Relaxed structures from a DFT study of Cu substituting for Al at the metastable form of the Σ5 (310)[001] symmetric tilt grain boundary in θ-CuAl2

They can include metastable forms and reference structures, such as a clean host or a free molecule. Learned potentials proposed many of the starting structures, and made any amorphous part.

A slab (Al111Cu57), relaxed in r2SCAN with the first 24 atoms held:
168
Lattice="9.5995 0 0 -2.3999 9.4891 0 0 0 39.15" pbc="T T F"
Al 1.202 6.825 18.48
Al 6.001 6.825 18.48
Al 1.202 3.579 18.765
Al 6.001 3.579 18.765
Cu 0.028 1.049 19.015
Cu 2.376 1.049 19.015
Cu 4.827 1.049 19.015
Cu 7.175 1.049 19.015
Al -1.198 5.928 19.406
Al 3.602 5.928 19.406
Al 3.602 2.924 19.927
Al 8.401 2.924 19.927
Al -1.198 8.62 20.423
Al 3.602 8.62 20.423
Al 1.202 2.212 21.069
Al 6.001 2.212 21.069
Al 3.602 0.432 21.234
Al 8.401 0.432 21.234
Cu 0.023 4.559 21.152
Cu 2.381 4.559 21.152
Cu 4.822 4.559 21.152
Cu 7.181 4.559 21.152
Al 1.202 6.794 21.172
Al 6.001 6.794 21.172
Al -1.212 6.899 6.515
Al 3.588 6.899 6.515
Al 1.188 7.234 7.513
Al 5.987 7.234 7.514
Cu -0.012 5.018 7.656
Cu 2.389 5.018 7.652
Cu 4.788 5.018 7.656
Cu 7.188 5.018 7.652
Al 1.188 2.915 8.123
Al 5.988 2.914 8.123
Al -1.2 9 8.102
Al 3.599 9 8.102
Al 3.588 3.435 9.232
Al 8.388 3.435 9.232
Al -1.211 6.541 9.287
Al 3.589 6.541 9.287
Cu -0.006 1.217 9.486
Cu 2.389 1.22 9.486
Cu 4.794 1.217 9.486
Cu 7.189 1.22 9.486
Al 1.191 8.525 9.843
Al 5.991 8.525 9.843
Al 1.192 5.285 9.907
Al 5.991 5.285 9.908
Al 1.19 2.849 11.064
Al 5.989 2.848 11.064
Al -1.211 9.165 11.144
Al 3.588 9.165 11.144
Cu -0.009 6.92 11.447
Cu 2.392 6.919 11.449
Cu 4.791 6.92 11.447
Cu 7.191 6.919 11.449
Al 3.594 4.652 11.649
Al 8.393 4.652 11.649
Al 3.593 1.51 11.716
Al 8.393 1.51 11.716
Al 1.193 8.575 12.939
Al 5.992 8.575 12.939
Al 1.189 5.341 13.037
Al 5.988 5.341 13.037
Cu -0.007 3.112 13.313
Cu 2.387 3.114 13.31
Cu 4.793 3.112 13.313
Cu 7.187 3.114 13.31
Al 1.193 0.872 13.553
Al 5.992 0.872 13.554
Al -1.204 7.141 13.667
Al 3.596 7.141 13.667
Al 3.588 1.519 14.885
Al 8.388 1.519 14.886
Al 3.594 4.733 14.898
Al 8.394 4.734 14.898
Cu -0.01 8.789 15.168
Cu 2.402 8.789 15.166
Cu 4.789 8.789 15.168
Cu 7.201 8.789 15.167
Al 1.199 6.547 15.449
Al 5.998 6.547 15.449
Al 1.198 3.38 15.561
Al 5.998 3.38 15.561
Al 1.2 0.955 16.745
Al 6 0.956 16.745
Al -1.203 7.304 16.873
Al 3.596 7.306 16.876
Cu -0.005 5.031 17.146
Cu 2.407 5.032 17.148
Cu 4.794 5.032 17.146
Cu 7.206 5.032 17.148
Al 3.605 2.717 17.243
Al 8.405 2.717 17.244
Al 1.2 9.153 17.33
Al 6 9.153 17.33
Al 3.603 2.854 22.684
Al 8.404 2.856 22.682
Al -1.194 6.098 22.708
Al 3.606 6.098 22.708
Cu 0.005 8.314 22.802
Cu 2.403 8.313 22.802
Cu 4.804 8.314 22.803
Cu 7.204 8.315 22.802
Al 1.205 0.98 23.333
Al 6.003 0.978 23.331
Al 1.2 4.272 23.367
Al 6.001 4.27 23.364
Al 3.605 0.332 24.544
Al 8.404 0.331 24.543
Al 1.207 6.721 24.474
Al 6.006 6.722 24.471
Cu 0.003 2.6 24.865
Cu 2.405 2.601 24.87
Cu 4.803 2.597 24.867
Cu 7.204 2.599 24.863
Al -1.196 4.857 25.12
Al 3.601 4.856 25.118
Al -1.198 8.036 25.109
Al 3.605 8.034 25.108
Al 1.214 0.942 26.374
Al 6.003 0.941 26.372
Al 1.203 4.18 26.489
Al 6.006 4.175 26.487
Cu 0.004 6.429 26.737
Cu 2.411 6.427 26.741
Cu 4.808 6.417 26.732
Cu 7.204 6.422 26.735
Al 1.202 8.65 26.978
Al 6.004 8.65 26.976
Al 3.608 2.332 27.083
Al 8.405 2.357 27.076
Al -1.205 4.777 28.272
Al 3.625 4.763 28.267
Al -1.227 7.962 28.398
Al 3.643 7.966 28.391
Cu 0.007 0.719 28.565
Cu 2.4 0.693 28.606
Cu 4.812 0.691 28.603
Cu 7.206 0.718 28.562
Al 1.203 2.933 28.866
Al 6.008 2.931 28.861
Al 1.206 6.11 28.976
Al 6.008 6.184 29.03
Cu 6.004 8.534 30.026
Al 1.211 8.564 30.122
Al 8.405 2.226 30.155
Al 3.605 2.252 30.157
Cu 0.002 4.463 30.517
Cu 2.414 4.472 30.507
Cu 4.808 4.459 30.504
Cu 7.212 4.452 30.509
Al 1.119 0.254 30.816
Al 6.097 0.256 30.814
Al -1.231 6.693 30.804
Al 3.647 6.702 30.798
Al 1.212 6.117 31.934
Al 1.213 2.713 31.959
Al 6.013 2.711 31.96
Al 6.006 6.059 32.003
Cu 0.015 8.235 32.334
Cu 2.403 8.236 32.337
Cu 4.825 8.188 32.381
Cu 7.192 8.181 32.38
Al 3.614 0.907 32.524
Al 8.419 0.86 32.492
Al 3.614 3.623 32.616
Al 8.411 3.589 32.621
